Relaxed structures: In0.9375Ga0.0625Sb/In0.8125Ga0.1875Sb on In0.8125Ga0.1875Sb(001)

Each layer is strained to the substrate's lattice, and an alloy is one quasirandom cell.

Bulk In0.9375Ga0.0625Sb, strained in its (001) plane (In0.9375Ga0.0625Sb), relaxed in r2SCAN+rVV10:
{"group": "P-4m2", "cell": {"a": 9.12, "c": 13.111}, "sites": [["Ga", "1d", 0, 0, 0.5], ["In", "1a", 0, 0, 0], ["In", "1b", 0.5, 0.5, 0], ["In", "1c", 0.5, 0.5, 0.5], ["In", "2g", 0, 0.5, 0.0004], ["In", "2g", 0, 0.5, 0.4998], ["In", "8l", 0.2476, 0.2482, 0.2521], ["Sb", "4j", 0, 0.2397, 0.3815], ["Sb", "4j", 0, 0.25, 0.875], ["Sb", "4k", 0.2488, 0.5, 0.1271], ["Sb", "4k", 0.25, 0.5, 0.625]]}

A superlattice of the two layers (6 Ga, 42 In and 48 Sb atoms), relaxed in r2SCAN:
96
Lattice="9.1203 0 0 0 9.1203 0 0 0 39.0044" pbc="T T T"
In 4.577 4.583 0.831
In 9.102 4.58 0.821
In 4.578 9.098 0.828
In 9.103 9.097 0.774
Sb 2.267 9.109 2.443
Sb 6.855 0 2.471
Sb 2.276 4.57 2.46
Sb 6.843 4.56 2.489
In 2.276 2.275 4.117
In 6.844 2.276 4.125
In 2.276 6.844 4.111
In 6.845 6.845 4.119
Sb 4.57 2.278 5.78
Sb 9.11 2.28 5.787
Sb 0.001 6.842 5.761
Sb 4.56 6.843 5.752
In 4.582 4.577 7.419
In 9.099 4.577 7.423
In 4.582 9.104 7.421
In 9.099 9.104 7.424
Sb 2.281 0.001 9.031
Sb 2.28 4.561 9.034
Sb 6.842 4.654 9.12
Sb 6.84 9.027 9.117
In 2.278 2.278 10.671
In 6.843 2.278 10.67
In 2.278 6.844 10.673
Ga 6.842 6.843 10.673
Sb 4.653 6.842 12.22
Sb 9.027 6.852 12.232
Sb 0 2.269 12.317
Sb 4.561 2.28 12.304
In 4.577 4.582 13.911
In 9.105 4.582 13.909
In 4.576 9.1 13.914
In 9.103 9.099 13.954
Sb 2.279 4.571 15.543
Sb 6.817 0.001 15.606
Sb 6.842 4.56 15.57
Sb 2.302 9.111 15.579
In 2.302 2.297 17.228
In 6.82 2.297 17.233
In 2.301 6.825 17.22
In 6.819 6.824 17.226
Sb 0.001 6.854 18.829
Sb 9.11 2.264 18.859
Sb 4.573 2.379 18.933
Sb 4.56 6.745 18.904
Ga 4.578 4.58 20.467
In 9.101 4.575 20.462
In 4.576 9.106 20.464
In 9.094 9.101 20.518
Sb 2.373 4.563 21.971
Sb 2.3 0.001 22.098
Sb 6.748 4.644 22.055
Sb 6.808 9.019 22.181
In 2.323 2.323 23.674
In 6.801 2.31 23.671
In 2.31 6.8 23.677
Ga 6.791 6.791 23.675
Sb 9.02 6.82 25.173
Sb 0.001 2.286 25.255
Sb 4.644 6.745 25.289
Sb 4.563 2.373 25.372
Ga 4.579 4.577 26.87
In 9.106 4.575 26.869
In 4.575 9.101 26.877
In 9.101 9.094 26.87
Sb 2.378 4.573 28.396
Sb 6.745 4.56 28.423
Sb 6.828 0.001 28.541
Sb 2.289 9.112 28.513
In 2.325 2.323 30.122
In 6.802 2.323 30.129
In 2.324 6.802 30.116
In 6.799 6.799 30.122
Sb 9.113 2.302 31.726
Sb 0.002 6.816 31.697
Sb 4.561 6.747 31.827
Sb 4.575 2.379 31.854
In 9.095 9.102 33.336
Ga 4.579 4.58 33.39
In 9.103 4.576 33.381
In 4.577 9.108 33.383
Sb 2.374 4.564 34.894
Sb 2.265 0.002 34.965
Sb 6.751 4.648 34.975
Sb 6.848 9.025 35.047
In 2.3 2.303 36.569
In 6.823 2.296 36.567
In 2.293 6.822 36.572
Ga 6.818 6.818 36.566
Sb 4.651 6.84 38.14
Sb 9.022 6.814 38.102
Sb 0.001 2.301 38.187
Sb 4.562 2.28 38.228
